Relaxed structures: In0.125Al0.25Ga0.625As/GaAs on In0.125Al0.25Ga0.625As(110)

Each layer is strained to the substrate's lattice, and an alloy is one quasirandom cell.

Bulk In0.125Al0.25Ga0.625As, strained in its (110) plane (4 Al, 16 As, 10 Ga and 2 In atoms), relaxed in r2SCAN+rVV10:
32
Lattice="8.0738 0 0 0 11.418 0 0 0 8.0747" pbc="T T T"
As 6.054 4.363 0.919
As 2.022 4.284 1.01
Ga 0.015 5.734 0.993
Ga 4.024 5.733 0.992
As 2.109 9.883 1.002
As 5.97 9.905 1.01
In 0.013 11.4 0.988
Ga 4.027 11.383 0.987
As 3.943 1.337 3.023
Al 2.041 2.877 3.041
In 6.034 2.872 3.038
As 0 7.137 3.029
As 4.034 7.113 3.041
Al 2.034 8.538 3.048
Ga 6.037 8.533 3.047
As 0.1 1.428 3.126
As 2.035 4.302 5.046
As 6.057 9.988 5.048
As 6.046 4.384 5.134
Ga 0.017 5.736 5.063
Ga 4.024 5.733 5.062
As 2.012 9.97 5.061
Al 0.01 11.403 5.07
Ga 4.024 11.388 5.065
As 8.07 1.52 6.971
Ga 6.034 2.886 7.049
Ga 2.033 8.543 7.049
Ga 6.038 8.54 7.049
As 4.035 1.428 7.065
Al 2.033 2.884 7.053
As 4.023 7.138 7.052
As 0.012 7.161 7.065

Bulk GaAs, strained in its (110) plane (GaAs), relaxed in r2SCAN+rVV10:
{"group": "Imm2", "cell": {"a": 3.975, "b": 4.037, "c": 5.709}, "sites": [["As", "2a", 0, 0, 0.499], ["Ga", "2b", 0, 0.5, 0.251]]}

A superlattice of the two layers (8 Al, 64 As, 52 Ga and 4 In atoms), relaxed in r2SCAN:
128
Lattice="8.0738 0 0 0 11.418 0 0 0 32.0488" pbc="T T T"
As 6.057 4.362 0.912
As 2.02 4.281 1.04
Ga 0.017 5.731 1.019
Ga 4.022 5.728 1.006
As 2.11 9.86 1.013
As 5.967 9.897 1.039
In 0.017 11.384 0.995
Ga 4.02 11.371 1.018
As 3.94 1.331 3.046
In 6.035 2.863 3.035
As 0.101 1.416 3.137
Al 2.038 2.867 3.062
As 0 7.13 3.053
As 4.034 7.103 3.06
Al 2.033 8.526 3.066
Ga 6.036 8.525 3.072
As 2.033 4.294 5.064
As 6.046 4.37 5.142
Ga 0.015 5.725 5.082
Ga 4.025 5.722 5.081
As 2.013 9.961 5.074
As 6.057 9.982 5.066
Al 0.011 11.394 5.086
Ga 4.024 11.38 5.083
As 8.072 1.506 6.993
As 4.032 1.421 7.078
Al 2.031 2.874 7.067
Ga 6.035 2.873 7.063
As 4.024 7.129 7.07
As 0.011 7.152 7.079
Ga 2.032 8.535 7.063
Ga 6.038 8.533 7.062
As 6.056 4.35 9.011
As 2.021 4.274 9.094
Ga 0.015 5.723 9.078
Ga 4.025 5.72 9.083
As 2.108 9.875 9.091
As 5.969 9.901 9.093
In 0.013 11.398 9.099
Ga 4.024 11.377 9.071
As 3.94 1.338 11.099
Al 2.04 2.878 11.127
In 6.032 2.873 11.147
As 0 7.128 11.106
As 4.036 7.094 11.132
Al 2.036 8.52 11.129
Ga 6.036 8.521 11.118
As 0.101 1.43 11.244
As 2.029 4.297 13.133
Ga 0.018 5.736 13.14
As 2.014 9.952 13.135
As 6.057 9.984 13.105
Ga 4.021 11.377 13.126
Ga 4.025 5.735 13.172
Al 0.015 11.385 13.176
As 6.054 4.377 13.259
As 0.001 1.429 15.145
As 4.035 1.431 15.106
Al 2.016 2.851 15.121
As 0.007 7.16 15.137
Ga 6.056 8.57 15.119
Ga 6.056 2.849 15.165
As 4.031 7.168 15.153
Ga 2.018 8.57 15.158
Ga 4.04 0.007 17.114
Ga 8.07 0.007 17.14
As 2.02 4.289 17.112
As 6.054 4.29 17.146
Ga 0 5.708 17.119
Ga 4.037 5.709 17.126
As 2.017 10.016 17.134
As 6.056 10.004 17.117
As 4.038 1.44 19.11
As 8.073 1.444 19.123
Ga 2.019 2.86 19.111
Ga 6.054 2.858 19.128
As 0 7.148 19.109
As 4.036 7.148 19.113
Ga 2.019 8.566 19.114
Ga 6.055 8.565 19.108
Ga 0 0.002 21.104
Ga 4.036 0.001 21.102
As 2.019 4.296 21.101
As 6.055 4.299 21.108
Ga 0 5.713 21.103
Ga 4.036 5.712 21.103
As 2.018 10.003 21.103
As 6.056 10.003 21.1
As 0 1.443 23.085
As 4.037 1.441 23.092
Ga 2.019 2.858 23.091
Ga 6.055 2.858 23.09
As 0 7.15 23.093
As 4.036 7.151 23.088
Ga 2.019 8.566 23.091
Ga 6.055 8.566 23.091
Ga 0 0.001 25.064
Ga 4.036 0.001 25.081
As 2.019 4.295 25.082
As 6.054 4.297 25.074
Ga 0 5.713 25.083
Ga 4.036 5.715 25.075
As 2.017 10.004 25.078
As 6.056 10.004 25.081
As 8.073 1.436 27.043
As 4.037 1.435 27.076
Ga 2.018 2.852 27.07
Ga 6.055 2.851 27.052
As 0.001 7.15 27.077
As 4.036 7.162 27.059
Ga 2.016 8.573 27.071
Ga 6.057 8.571 27.077
Ga 8.072 0.008 29.032
As 6.048 4.298 29.022
Ga 4.038 5.706 29.028
Ga 4.039 0.005 29.077
As 2.026 4.298 29.055
Ga 0 5.706 29.067
As 2.017 10.011 29.064
As 6.056 10.001 29.081
As 0.001 1.516 30.959
Ga 6.039 2.883 31.013
As 4.03 7.114 31.026
Ga 2.033 8.532 31.021
As 4.038 1.43 31.086
Ga 2.036 2.883 31.059
As 0.006 7.145 31.06
Ga 6.038 8.532 31.059
